Relaxed structures from a DFT study of Mo(NMe2)4 adsorbed on α-cristobalite SiO2(101) with 2.4 OSiMe3 and 2.4 OH per nm²

They can include metastable forms and reference structures, such as a clean host or a free molecule. Learned potentials proposed many of the starting structures, and made any amorphous part.

A slab (C20H72MoN4O64Si36), relaxed in r2SCAN+rVV10 with the first 40 atoms held:
197
Lattice="12.8567 0 0 -2.0524 12.6918 0 0 0 36" pbc="T T F"
H 7.08 2.814 5
H 3.353 5.987 5
H -0.375 9.16 5
H 8.755 12.333 5
H 1.73 0.184 5.474
H 10.859 3.357 5.474
H 7.132 6.53 5.474
H 3.405 9.703 5.474
O 5.86 1.102 6.332
O 2.133 4.275 6.332
O 11.262 7.448 6.332
O 7.535 10.621 6.332
Si 6.589 2.542 6.355
Si 2.862 5.715 6.355
Si -0.866 8.888 6.355
Si 8.264 12.061 6.355
Si 2.254 0.294 6.843
O 9.267 0.518 6.773
Si 11.383 3.467 6.843
O 5.539 3.691 6.773
Si 7.656 6.64 6.843
O 1.812 6.864 6.773
Si 3.929 9.813 6.843
O 10.941 10.037 6.773
O 0 2.816 6.898
O 9.129 5.989 6.898
O 5.402 9.162 6.898
O 1.675 12.335 6.898
Si 5.232 0.017 7.345
O 2.383 1.84 7.29
Si 1.505 3.19 7.345
O 11.512 5.013 7.29
Si 10.634 6.363 7.345
O 7.785 8.186 7.29
Si 6.907 9.536 7.345
O 4.058 11.358 7.29
O 7.806 2.577 7.414
O 4.078 5.75 7.414
O 0.351 8.923 7.414
O 9.48 12.096 7.414
Si 9.104 1.721 7.835
Si 5.377 4.892 7.845
Si 1.649 8.069 7.837
O 10.41 2.671 7.866
O 6.681 5.845 7.866
O 2.958 9.015 7.865
Si 10.778 11.235 7.855
O -0.774 12.19 7.865
O 5.272 0.636 8.836
O 10.67 7.001 8.829
O 6.944 10.147 8.847
O 1.517 3.797 8.855
O 8.888 1.111 9.307
O 5.185 4.289 9.329
O 1.427 7.484 9.319
O 10.592 10.646 9.348
O 9.646 5.046 10.216
O 2.146 11.379 10.228
Si 4.851 0.164 10.32
O 0.51 1.864 10.299
Si 10.273 6.534 10.322
O 5.917 8.195 10.252
Si 6.53 9.687 10.34
Si 1.142 3.349 10.365
O 11.11 0.562 10.65
O 3.655 6.937 10.626
Si 9.608 1.136 10.748
O 7.397 3.768 10.708
Si 5.88 4.307 10.788
Si 2.155 7.511 10.756
O -0.097 10.097 10.777
Si -1.608 10.664 10.829
O 3.739 1.172 10.915
O 9.164 7.531 10.941
O 5.408 10.683 10.944
O 0.041 4.336 11.029
Si 8.895 4.047 11.249
O 6.136 0.213 11.289
Si 12.561 0.873 11.297
O 9.69 2.644 11.332
O 2.447 3.405 11.314
O 11.576 6.579 11.268
Si 5.117 7.209 11.257
O 7.795 9.735 11.336
Si 1.404 10.408 11.297
O 5.912 5.81 11.394
O 2.212 9.008 11.377
O -1.546 12.17 11.427
O 8.743 0.201 11.726
O 1.324 6.553 11.738
O 5.036 3.341 11.761
O 10.366 9.732 11.804
Si 5.326 12.031 11.839
Si 3.666 2.487 11.852
Si -0.053 5.719 11.869
Si 9.022 8.84 11.89
O 12.455 1.498 12.791
O 8.937 4.647 12.753
O 5.035 7.817 12.758
O 1.444 11.049 12.787
H 12.079 2.379 12.885
H 8.496 5.484 12.926
H 4.644 8.688 12.881
H 1.088 11.934 12.914
H 0.03 8.52 13.24
O 3.434 2.01 13.369
O -0.269 5.449 13.441
O 8.757 8.366 13.395
O 5.124 11.664 13.389
H 7.83 2.094 13.669
H 11.238 8.279 13.808
H 6.124 1.756 13.968
H 3.986 5.009 14.043
C -0.572 8.226 14.103
H 9.925 0.3 14.206
H 6.977 5.951 14.343
H 6.323 9.721 14.326
C 7.128 1.66 14.387
H 1.018 3.685 14.448
H 2.373 6.907 14.352
H 5.361 4.044 14.58
Si -0.055 6.542 14.695
Si 5.517 12.572 14.738
C 4.325 4.304 14.806
H -1.088 12.338 14.811
Si 3.295 2.752 14.857
Si 8.111 8.083 14.895
H -0.399 8.98 14.875
H 10.65 10.98 14.946
H 8.576 5.599 15.043
H 7.721 11.443 15.033
C 7.353 12.47 15.014
H 0.977 2.059 15.134
C 7.718 6.272 15.082
C 6.521 9.02 15.137
H 10.056 12.648 15.118
C 1.488 3.024 15.179
C 1.733 6.647 15.198
H 5.675 8.333 15.193
H 7.178 2.271 15.293
C 10.88 11.977 15.352
H 2.103 5.721 15.635
H 4.313 4.828 15.766
H 10.74 5.756 15.835
H 1.843 7.438 15.947
H 10.358 8.239 15.947
H 3.464 11.81 15.867
H 9.704 0.249 15.956
H 4.999 1.389 16.051
C 11.789 5.883 16.105
H 7.245 6.138 16.06
H 6.564 9.589 16.066
C 4.521 11.858 16.138
H 3.396 0.651 16.16
C 3.938 1.6 16.164
H 1.327 3.443 16.176
C 9.357 8.597 16.18
H 10.189 2.556 16.293
H 9.405 9.682 16.31
H 11.924 2.207 16.379
H -0.679 4.905 16.395
H 4.845 10.844 16.375
H 0.292 11.358 16.55
N -1.724 11.961 16.781
H -0.834 10.032 16.876
C 11.033 2.388 16.981
H -1.018 6.536 16.981
H 4.609 12.461 17.045
H 3.794 2.053 17.149
H 9.073 8.168 17.146
C -0.611 11.082 17.113
H 11.171 3.317 17.551
H 7.255 11.431 17.719
N 10.779 1.261 17.858
H 8.703 1.589 18.054
H 7.558 9.722 18.095
H 1.699 1.331 18.201
H -0.376 11.15 18.179
Mo 10.009 12.551 18.262
C 7.589 10.743 18.497
C 9.605 1.509 18.682
N 8.918 11.105 18.962
H 9.691 2.45 19.244
C 1.526 1.373 19.279
H 6.863 10.785 19.323
H 9.455 0.694 19.39
H 9.472 9.114 19.448
N 0.404 0.52 19.635
H 1.356 2.423 19.563
H 2.445 1.042 19.783
C 9.426 10.117 19.898
H 10.429 10.392 20.228
H 8.781 10.044 20.786
C 0.111 0.577 21.054
H 10.044 12.654 21.282
H -0.091 1.604 21.391
H 0.959 0.202 21.646

A slab (C20H72MoN4O64Si36), relaxed in r2SCAN+rVV10 with the first 40 atoms held:
197
Lattice="12.8567 0 0 -2.0524 12.6918 0 0 0 36" pbc="T T F"
H 7.08 2.814 5
H 3.353 5.987 5
H -0.375 9.16 5
H 8.755 12.333 5
H 1.73 0.184 5.474
H 10.859 3.357 5.474
H 7.132 6.53 5.474
H 3.405 9.703 5.474
O 5.86 1.102 6.332
O 2.133 4.275 6.332
O 11.262 7.448 6.332
O 7.535 10.621 6.332
Si 6.589 2.542 6.355
Si 2.862 5.715 6.355
Si -0.866 8.888 6.355
Si 8.264 12.061 6.355
Si 2.254 0.294 6.843
O 9.267 0.518 6.773
Si 11.383 3.467 6.843
O 5.539 3.691 6.773
Si 7.656 6.64 6.843
O 1.812 6.864 6.773
Si 3.929 9.813 6.843
O 10.941 10.037 6.773
O 0 2.816 6.898
O 9.129 5.989 6.898
O 5.402 9.162 6.898
O 1.675 12.335 6.898
Si 5.232 0.017 7.345
O 2.383 1.84 7.29
Si 1.505 3.19 7.345
O 11.512 5.013 7.29
Si 10.634 6.363 7.345
O 7.785 8.186 7.29
Si 6.907 9.536 7.345
O 4.058 11.358 7.29
O 7.806 2.577 7.414
O 4.078 5.75 7.414
O 0.351 8.923 7.414
O 9.48 12.096 7.414
Si 9.103 1.721 7.839
Si 5.377 4.892 7.844
Si 1.648 8.069 7.837
O 10.41 2.67 7.867
O 6.682 5.844 7.865
O 2.958 9.014 7.865
Si 10.778 11.235 7.854
O -0.774 12.191 7.865
O 5.289 0.639 8.834
O 10.679 6.994 8.831
O 6.949 10.154 8.841
O 1.499 3.794 8.861
O 8.882 1.122 9.317
O 5.18 4.295 9.329
O 1.421 7.486 9.32
O 10.592 10.636 9.343
O 9.691 5.029 10.247
O 5.942 8.182 10.235
O 2.153 11.377 10.201
Si 4.865 0.158 10.314
O 0.507 1.878 10.335
Si 10.294 6.528 10.326
Si 6.542 9.679 10.329
Si 1.147 3.36 10.384
O 11.104 0.575 10.645
O 3.662 6.949 10.595
O 7.409 3.795 10.679
Si 2.164 7.52 10.75
Si 9.597 1.134 10.761
Si 5.886 4.313 10.782
O -0.089 10.1 10.769
Si -1.604 10.656 10.822
O 3.752 1.165 10.905
O 9.17 7.518 10.927
O 5.412 10.663 10.933
O 0.068 4.348 11.087
Si 5.119 7.215 11.241
O 6.142 0.19 11.297
Si 12.553 0.866 11.305
O 2.475 3.408 11.303
Si 8.894 4.051 11.265
O 11.599 6.599 11.268
O 7.813 9.737 11.315
Si 1.414 10.415 11.28
O 9.661 2.633 11.373
O 5.899 5.81 11.401
O 2.224 9.018 11.367
O -1.552 12.163 11.412
O 8.747 0.178 11.735
Si 3.688 2.482 11.839
O 5.064 3.327 11.752
O 1.347 6.567 11.75
O 10.378 9.715 11.798
Si 5.333 12.003 11.841
Si -0.038 5.749 11.901
Si 9.028 8.829 11.871
O 5.018 7.845 12.731
O 12.435 1.448 12.815
O 8.89 4.659 12.767
H 4.652 8.729 12.834
O 1.464 11.073 12.762
H 12.042 2.318 12.933
H 8.502 5.527 12.909
H 1.111 11.961 12.883
H 0.119 8.625 13.262
O 3.466 1.999 13.355
O 8.736 8.336 13.363
O 5.136 11.593 13.381
O -0.274 5.542 13.481
H 7.705 2.008 13.697
H 11.331 8.379 13.836
H 5.995 1.626 13.908
H 4.075 5 14.076
C -0.477 8.328 14.127
H 1.069 3.691 14.173
H 2.457 6.891 14.271
C 6.977 1.56 14.38
H 7.813 12.578 14.417
H 6.328 9.758 14.465
H 5.398 3.974 14.633
H 7.19 5.932 14.686
Si 0.027 6.638 14.716
Si 3.271 2.759 14.829
C 4.365 4.27 14.835
Si 5.372 12.486 14.775
H 9.902 2.495 14.889
Si 8.191 8.171 14.917
H -0.305 9.079 14.902
H 0.938 2.132 14.989
C 1.458 3.093 14.998
H 5.728 8.202 15.029
H 8.905 5.757 15.09
C 1.836 6.681 15.145
H 11.609 2.157 15.228
H 11.017 3.833 15.155
C 6.517 8.942 15.162
H 6.962 2.177 15.282
C 8.011 6.354 15.275
C 7.163 12.404 15.28
C 10.775 2.811 15.477
H 2.18 5.749 15.591
H 9.594 10.032 15.694
H 7.433 11.445 15.723
H 3.218 11.726 15.709
H 4.344 4.776 15.804
H 1.202 3.599 15.93
H 2.008 7.481 15.872
H 9.44 0.493 16.014
H 10.834 6.143 16.028
C 9.425 9.007 16.032
H 3.26 0.626 16.076
H 10.391 8.504 16.053
C 4.255 11.723 16.051
H 4.855 1.38 16.171
C 3.785 1.581 16.17
C -0.949 6.13 16.216
H 6.445 9.341 16.177
H 4.543 10.686 16.229
H 9.851 12.681 16.25
H 7.737 6.221 16.326
H -1.273 12.305 16.284
H -0.686 5.133 16.58
H 8.437 3.169 16.659
N 10.489 2.716 16.899
C 10.685 12.431 16.907
H -0.748 6.84 17.024
H 4.301 12.255 17.005
H 3.523 2.002 17.145
H 9.443 4.56 17.073
H 9.044 9.053 17.056
C 9.304 3.487 17.255
H 10.481 11.459 17.38
N 0.076 0.787 17.892
H 1.581 3.242 18.064
H 1.129 4.962 18.099
H 2.099 0.311 18.291
H 9.088 0.61 18.282
H 9.063 3.344 18.311
Mo 11.63 2.139 18.365
C 1.132 4.024 18.676
C 1.144 0.436 18.82
N -0.198 3.622 19.099
C 9.316 0.519 19.345
H -1.118 12.183 19.341
H -0.87 5.603 19.468
H 1.269 1.222 19.568
H 1.779 4.189 19.55
H 7.475 12.153 19.563
N 10.43 1.386 19.694
H 8.416 0.795 19.912
C 12.06 4.624 19.965
H 11.057 4.313 20.262
H -0.199 4.765 20.878
C 10.748 1.3 21.108
H 11.602 1.939 21.339
H 10.99 0.272 21.416
H 9.898 1.631 21.722

A slab (C20H72MoN4O64Si36), relaxed in r2SCAN+rVV10 with the first 40 atoms held:
197
Lattice="12.8567 0 0 -2.0524 12.6918 0 0 0 36" pbc="T T F"
H 7.08 2.814 5
H 3.353 5.987 5
H -0.375 9.16 5
H 8.755 12.333 5
H 1.73 0.184 5.474
H 10.859 3.357 5.474
H 7.132 6.53 5.474
H 3.405 9.703 5.474
O 5.86 1.102 6.332
O 2.133 4.275 6.332
O 11.262 7.448 6.332
O 7.535 10.621 6.332
Si 6.589 2.542 6.355
Si 2.862 5.715 6.355
Si -0.866 8.888 6.355
Si 8.264 12.061 6.355
Si 2.254 0.294 6.843
O 9.267 0.518 6.773
Si 11.383 3.467 6.843
O 5.539 3.691 6.773
Si 7.656 6.64 6.843
O 1.812 6.864 6.773
Si 3.929 9.813 6.843
O 10.941 10.037 6.773
O 0 2.816 6.898
O 9.129 5.989 6.898
O 5.402 9.162 6.898
O 1.675 12.335 6.898
Si 5.232 0.017 7.345
O 2.383 1.84 7.29
Si 1.505 3.19 7.345
O 11.512 5.013 7.29
Si 10.634 6.363 7.345
O 7.785 8.186 7.29
Si 6.907 9.536 7.345
O 4.058 11.358 7.29
O 7.806 2.577 7.414
O 4.078 5.75 7.414
O 0.351 8.923 7.414
O 9.48 12.096 7.414
Si 9.11 1.719 7.844
Si 5.378 4.895 7.838
Si 1.649 8.067 7.839
Si 10.775 11.235 7.848
O 10.408 2.679 7.864
O 6.682 5.848 7.865
O 2.955 9.018 7.865
O -0.774 12.187 7.867
O 5.253 0.643 8.839
O 10.676 7.007 8.826
O 6.921 10.168 8.838
O 1.511 3.79 8.854
O 8.971 1.098 9.325
O 5.187 4.299 9.321
O 1.448 7.467 9.32
O 10.553 10.621 9.324
O 9.701 5.042 10.236
O 5.935 8.202 10.243
O 2.128 11.388 10.214
Si 4.843 0.167 10.327
O 0.527 1.878 10.35
Si 10.301 6.54 10.325
Si 6.537 9.699 10.335
Si 1.154 3.366 10.378
O 3.678 6.934 10.643
O 7.432 3.793 10.658
O -0.1 10.011 10.652
O 11.157 0.562 10.813
Si 9.652 1.14 10.792
Si 5.913 4.315 10.761
Si 2.179 7.513 10.757
Si -1.595 10.619 10.776
O 9.173 7.523 10.939
O 3.744 1.156 10.977
O 0.084 4.388 11.026
O 5.429 10.674 10.998
Si 1.369 10.377 11.228
O 6.146 0.204 11.275
O 2.493 3.435 11.283
Si 8.915 4.057 11.254
O 11.607 6.621 11.262
Si 5.145 7.214 11.255
O 2.245 9.024 11.341
O 7.831 9.759 11.289
Si 12.658 0.848 11.368
O 9.689 2.651 11.36
O 5.937 5.813 11.387
O -1.458 12.123 11.357
O 8.753 0.204 11.746
O 5.091 3.32 11.718
O 1.346 6.595 11.775
O 10.386 9.721 11.792
Si 3.693 2.517 11.851
Si -0.032 5.754 11.882
Si 9.028 8.845 11.866
Si 5.336 12.044 11.859
O 1.285 11.002 12.723
O -0.119 1.513 12.827
O 8.896 4.677 12.752
O 5.091 7.846 12.75
H 4.748 8.74 12.845
H 0.794 11.824 12.823
H 8.43 5.507 12.885
H 6.367 2.12 13.445
O 3.474 2.159 13.407
H 3.437 5.315 13.404
O -0.276 5.497 13.447
O 8.709 8.393 13.367
H -0.184 8.568 13.402
O 5.096 11.71 13.415
H 8.712 12.352 13.48
H 12.518 1.083 13.68
H 10.997 8.135 13.735
H 8.069 1.855 13.814
H 4.994 4.684 13.949
H 10.522 1.957 14.088
H 0.818 3.48 14.051
H 6.745 6.105 14.124
C 7.055 1.76 14.212
C 3.953 4.835 14.24
C -0.865 8.183 14.167
H 6.421 10.005 14.33
H 9.741 11.272 14.444
H 4.223 0.149 14.451
C 8.979 12.053 14.502
Si 3.195 3.194 14.69
H 2.127 7.145 14.667
Si 4.649 12.684 14.696
Si -0.267 6.527 14.753
Si 7.987 8.125 14.833
C 7.423 6.355 14.945
H 8.073 11.62 14.942
C 1.368 3.242 14.959
H 8.23 5.622 14.98
H -0.892 8.922 14.971
H 2.705 11.235 14.954
C 10.679 1.679 15.139
H 6.986 2.437 15.066
H 3.943 5.533 15.077
H 5.595 8.676 15.14
C 6.527 9.244 15.102
C 2.88 12.305 15.079
N 11.555 0.514 15.256
H 1.006 2.276 15.324
H 0.087 11.004 15.265
H -0.488 12.675 15.313
C 1.435 6.831 15.452
H 9.69 1.505 15.585
H 11.142 2.535 15.636
H 10.491 5.558 15.65
H 1.121 3.991 15.71
H 6.842 6.242 15.866
C -0.238 11.81 15.936
C 11.507 5.699 16.025
H 1.875 5.984 15.977
H 10.129 7.871 16.078
H 6.648 9.762 16.055
H 2.679 12.562 16.12
H 5.053 2.367 16.159
H 11.909 4.709 16.249
H 1.354 7.658 16.165
C 9.232 8.479 16.165
H 9.535 9.529 16.157
C 3.99 2.581 16.261
C 5.543 12.263 16.274
H 6.632 12.263 16.251
H 0.616 12.078 16.569
H 3.489 1.693 16.651
H 5.202 11.3 16.659
N -1.385 11.406 16.737
H 7.279 0.332 16.996
H 3.882 3.374 17.009
H 11.456 6.258 16.962
H -0.746 9.413 17.025
Mo 12.206 0.078 17.091
H 8.777 8.263 17.137
H 0.249 3.131 17.37
C -1.057 10.294 17.604
N 8.578 12.333 18.118
H 10.273 1.722 18.201
H 10.934 10.013 18.203
H 8.623 10.252 18.223
N 0.26 1.282 18.314
C 0.595 2.68 18.296
H -0.225 10.545 18.28
H 1.679 2.85 18.382
H 8.851 0.72 18.52
H 7.015 10.963 18.468
C 9.933 0.796 18.675
C 8.089 11.09 18.666
H 0.114 3.207 19.134
C 0.577 0.653 19.588
H -1.768 12.29 19.584
H 1.653 0.7 19.801
H 10.116 0.885 19.755
H 8.225 11.056 19.758
H 0.046 1.139 20.419

A slab (C20H72MoN4O64Si36), relaxed in r2SCAN+rVV10 with the first 40 atoms held:
197
Lattice="12.8567 0 0 -2.0524 12.6918 0 0 0 36" pbc="T T F"
H 7.08 2.814 5
H 3.353 5.987 5
H -0.375 9.16 5
H 8.755 12.333 5
H 1.73 0.184 5.474
H 10.859 3.357 5.474
H 7.132 6.53 5.474
H 3.405 9.703 5.474
O 5.86 1.102 6.332
O 2.133 4.275 6.332
O 11.262 7.448 6.332
O 7.535 10.621 6.332
Si 6.589 2.542 6.355
Si 2.862 5.715 6.355
Si -0.866 8.888 6.355
Si 8.264 12.061 6.355
Si 2.254 0.294 6.843
O 9.267 0.518 6.773
Si 11.383 3.467 6.843
O 5.539 3.691 6.773
Si 7.656 6.64 6.843
O 1.812 6.864 6.773
Si 3.929 9.813 6.843
O 10.941 10.037 6.773
O 0 2.816 6.898
O 9.129 5.989 6.898
O 5.402 9.162 6.898
O 1.675 12.335 6.898
Si 5.232 0.017 7.345
O 2.383 1.84 7.29
Si 1.505 3.19 7.345
O 11.512 5.013 7.29
Si 10.634 6.363 7.345
O 7.785 8.186 7.29
Si 6.907 9.536 7.345
O 4.058 11.358 7.29
O 7.806 2.577 7.414
O 4.078 5.75 7.414
O 0.351 8.923 7.414
O 9.48 12.096 7.414
Si 9.103 1.721 7.838
Si 5.377 4.893 7.843
Si 1.648 8.069 7.837
O 10.41 2.671 7.866
O 6.682 5.845 7.865
O 2.958 9.014 7.865
Si 10.778 11.235 7.854
O -0.774 12.191 7.865
O 5.287 0.636 8.836
O 10.682 6.992 8.831
O 6.95 10.154 8.841
O 1.498 3.796 8.86
O 8.886 1.121 9.316
O 5.179 4.294 9.327
O 1.423 7.485 9.319
O 10.591 10.636 9.343
O 9.676 5.036 10.245
O 5.927 8.187 10.23
O 2.136 11.382 10.203
Si 4.854 0.16 10.315
O 0.497 1.882 10.328
Si 10.287 6.532 10.325
Si 6.532 9.682 10.327
Si 1.139 3.364 10.382
O 3.656 6.942 10.61
O 11.1 0.572 10.661
O 7.403 3.786 10.681
Si 9.595 1.137 10.763
Si 5.884 4.314 10.78
Si 2.159 7.52 10.752
O -0.098 10.09 10.777
Si -1.609 10.657 10.824
O 3.744 1.173 10.901
O 9.164 7.531 10.913
O 5.402 10.671 10.924
O 0.059 4.353 11.082
Si 5.117 7.215 11.242
O 6.127 0.19 11.303
Si 12.555 0.868 11.307
O 2.463 3.41 11.307
Si 8.888 4.052 11.264
O 11.583 6.598 11.278
O 7.796 9.737 11.323
Si 1.406 10.414 11.282
O 9.663 2.638 11.37
O 5.906 5.814 11.393
O 2.223 9.02 11.364
O -1.547 12.166 11.408
O 8.734 0.186 11.733
Si 3.681 2.488 11.839
O 5.054 3.336 11.75
O 1.333 6.574 11.75
O 10.363 9.728 11.802
Si 5.323 12.006 11.838
Si -0.047 5.75 11.903
Si 9.018 8.832 11.87
O 5.028 7.843 12.734
O 12.453 1.452 12.817
O 8.882 4.66 12.767
H 4.659 8.725 12.842
O 1.457 11.069 12.765
H 12.058 2.321 12.937
H 8.498 5.53 12.907
H 1.097 11.953 12.889
H 0.088 8.62 13.252
O 3.465 2.006 13.357
O 8.728 8.322 13.357
O 5.135 11.593 13.38
O -0.275 5.538 13.485
H 7.731 2.01 13.661
H 11.308 8.358 13.842
H 6.022 1.635 13.897
H 4.079 5.018 14.043
C -0.497 8.321 14.124
H 1.078 3.693 14.196
H 2.454 6.912 14.245
H 7.836 12.57 14.348
C 7.01 1.57 14.357
H 6.326 9.747 14.472
H 5.412 4 14.587
H 7.212 5.916 14.718
Si 0.031 6.64 14.715
Si 3.294 2.779 14.826
C 4.382 4.294 14.803
Si 5.404 12.497 14.761
H 9.917 2.518 14.872
Si 8.197 8.167 14.918
H -0.327 9.078 14.894
H 0.964 2.151 15.047
C 1.484 3.112 15.025
H 5.734 8.19 15.04
H 8.934 5.763 15.101
C 1.843 6.702 15.126
H 11.632 2.21 15.198
H 11.002 3.872 15.174
C 6.521 8.933 15.169
C 7.205 12.406 15.227
H 7.008 2.197 15.252
C 8.036 6.352 15.293
C 10.784 2.837 15.467
H 2.201 5.778 15.577
H 9.627 10.027 15.645
H 7.478 11.446 15.668
H 3.267 11.755 15.744
H 4.374 4.807 15.768
H 2.014 7.51 15.844
H 9.507 0.495 15.951
H 1.247 3.637 15.951
C 9.436 9.017 16.016
H 11.984 0.018 16.119
H 3.332 0.651 16.081
H 10.858 6.139 16.066
H 10.392 8.498 16.064
C 4.309 11.758 16.068
H -1.182 12.392 16.147
H 4.913 1.436 16.161
C 3.839 1.615 16.168
C -0.92 6.127 16.231
H 6.453 9.333 16.184
H 7.777 6.226 16.349
H 4.6 10.724 16.263
H -0.648 5.131 16.588
H 8.446 3.134 16.674
C 10.769 12.454 16.769
N 10.504 2.694 16.885
H -0.704 6.836 17.037
H 9.047 9.105 17.034
H 4.371 12.309 17.01
H 3.577 2.035 17.143
H 9.443 4.524 17.115
H 10.596 11.453 17.188
C 9.315 3.445 17.27
N 0.119 0.761 17.811
H 1.583 3.219 18.084
H 2.146 0.307 18.215
H 9.132 0.492 18.178
H 1.102 4.929 18.179
Mo 11.645 2.069 18.33
H 9.084 3.273 18.324
C 1.182 0.386 18.735
C 1.12 3.971 18.723
N -0.203 3.532 19.129
C 9.356 0.37 19.239
H -1.067 12.104 19.206
H 7.531 12.002 19.425
H 1.281 1.136 19.523
N 10.453 1.244 19.624
H 1.763 4.116 19.603
H 11.944 5.485 19.572
H 8.447 0.612 19.81
C 12.038 4.489 20.031
H 11.041 4.149 20.317
H -0.223 4.608 20.948
C 10.765 1.115 21.036
H 11.016 0.08 21.311
H 11.611 1.754 21.292
H 9.909 1.417 21.657

A slab (C12H48O64Si36), relaxed in r2SCAN+rVV10 with the first 40 atoms held:
160
Lattice="12.8567 0 0 -2.0524 12.6918 0 0 0 29" pbc="T T F"
H 7.08 2.814 5
H 3.353 5.987 5
H -0.375 9.16 5
H 8.755 12.333 5
H 1.73 0.184 5.474
H 10.859 3.357 5.474
H 7.132 6.53 5.474
H 3.405 9.703 5.474
O 5.86 1.102 6.332
O 2.133 4.275 6.332
O 11.262 7.448 6.332
O 7.535 10.621 6.332
Si 6.589 2.542 6.355
Si 2.862 5.715 6.355
Si -0.866 8.888 6.355
Si 8.264 12.061 6.355
Si 2.254 0.294 6.843
O 9.267 0.518 6.773
Si 11.383 3.467 6.843
O 5.539 3.691 6.773
Si 7.656 6.64 6.843
O 1.812 6.864 6.773
Si 3.929 9.813 6.843
O 10.941 10.037 6.773
O 0 2.816 6.898
O 9.129 5.989 6.898
O 5.402 9.162 6.898
O 1.675 12.335 6.898
Si 5.232 0.017 7.345
O 2.383 1.84 7.29
Si 1.505 3.19 7.345
O 11.512 5.013 7.29
Si 10.634 6.363 7.345
O 7.785 8.186 7.29
Si 6.907 9.536 7.345
O 4.058 11.358 7.29
O 7.806 2.577 7.414
O 4.078 5.75 7.414
O 0.351 8.923 7.414
O 9.48 12.096 7.414
Si 9.104 1.722 7.835
Si 5.377 4.891 7.847
Si 1.649 8.069 7.84
O 10.411 2.671 7.866
O 6.681 5.845 7.866
O 2.957 9.015 7.865
Si 10.778 11.235 7.854
O -0.774 12.19 7.865
O 5.28 0.634 8.836
O 1.522 3.801 8.85
O 10.676 7 8.828
O 6.936 10.15 8.847
O 8.878 1.123 9.309
O 5.18 4.295 9.334
O 1.43 7.486 9.325
O 10.586 10.639 9.344
O 9.604 5.068 10.216
O 2.117 11.407 10.238
Si 4.836 0.186 10.321
O 0.484 1.887 10.298
Si 10.246 6.55 10.316
O 5.872 8.226 10.259
Si 6.506 9.71 10.341
Si 1.119 3.371 10.357
O 11.091 0.575 10.649
O 7.371 3.766 10.737
O 3.63 6.936 10.676
Si 9.595 1.162 10.75
Si 5.86 4.323 10.801
Si 2.134 7.526 10.774
O -0.113 10.097 10.79
Si -1.623 10.668 10.829
O 3.73 1.218 10.88
O 9.134 7.566 10.895
O 5.397 10.723 10.941
O 0.018 4.38 10.981
O 6.107 0.233 11.312
Si 12.546 0.882 11.291
O 9.684 2.672 11.331
O 2.41 3.43 11.325
Si 8.872 4.066 11.259
O 11.528 6.597 11.29
Si 5.101 7.227 11.275
O 7.768 9.756 11.342
Si 1.387 10.424 11.304
O 5.91 5.834 11.389
O 2.206 9.03 11.375
O -1.557 12.181 11.405
O 8.722 0.244 11.737
Si 3.635 2.511 11.846
O 4.995 3.384 11.782
O 1.275 6.595 11.762
O 10.342 9.747 11.809
Si 5.314 12.064 11.848
Si -0.088 5.735 11.864
Si 8.998 8.852 11.875
O 12.441 1.487 12.792
O 8.915 4.677 12.761
O 5.05 7.834 12.779
O 1.427 11.062 12.795
H 12.062 2.364 12.905
H 8.466 5.511 12.925
H 4.669 8.708 12.905
H 1.082 11.951 12.923
O 3.387 1.99 13.347
O -0.31 5.396 13.42
O 8.728 8.331 13.364
O 5.138 11.693 13.401
H 0.008 8.479 13.458
H 7.652 2.138 13.634
H 11.17 8.197 13.852
H 5.965 1.731 13.953
H 3.848 4.957 14.167
C -0.672 8.124 14.238
H 9.882 0.357 14.282
H 6.403 9.883 14.313
C 6.975 1.687 14.365
H 0.915 3.604 14.399
H 6.833 6.058 14.365
H 2.24 6.801 14.575
H 5.228 3.993 14.691
Si -0.193 6.402 14.752
Si 5.443 12.631 14.752
Si 3.171 2.662 14.858
C 4.183 4.227 14.908
Si 8.078 8.127 14.875
H 0.832 1.962 15.037
C 1.353 2.918 15.125
H 8.415 5.626 15.052
C 7.595 6.343 15.098
H -0.58 8.819 15.076
C 6.549 9.158 15.113
C 7.268 12.655 15.132
H 5.66 8.528 15.156
H 7.007 2.315 15.26
C 1.559 6.49 15.371
H 7.675 11.674 15.379
H 10.518 5.603 15.691
H 1.918 5.547 15.778
H 3.399 11.77 15.818
H 4.142 4.71 15.887
H 9.666 9.685 15.948
H 3.324 0.46 15.969
H 9.509 0.625 15.982
C 11.553 5.638 16.033
H 4.849 1.336 16.128
C 3.766 1.446 16.129
H 1.164 3.314 16.127
H 7.128 6.237 16.082
H 10.229 8.025 16.142
C 9.344 8.657 16.133
H 6.621 9.707 16.053
C 4.441 11.872 16.122
H 11.87 4.61 16.225
H 1.617 7.242 16.164
H 4.811 10.876 16.368
H 11.582 6.181 16.98
H 4.471 12.477 17.031
H 3.465 1.781 17.126
H 8.897 8.624 17.131
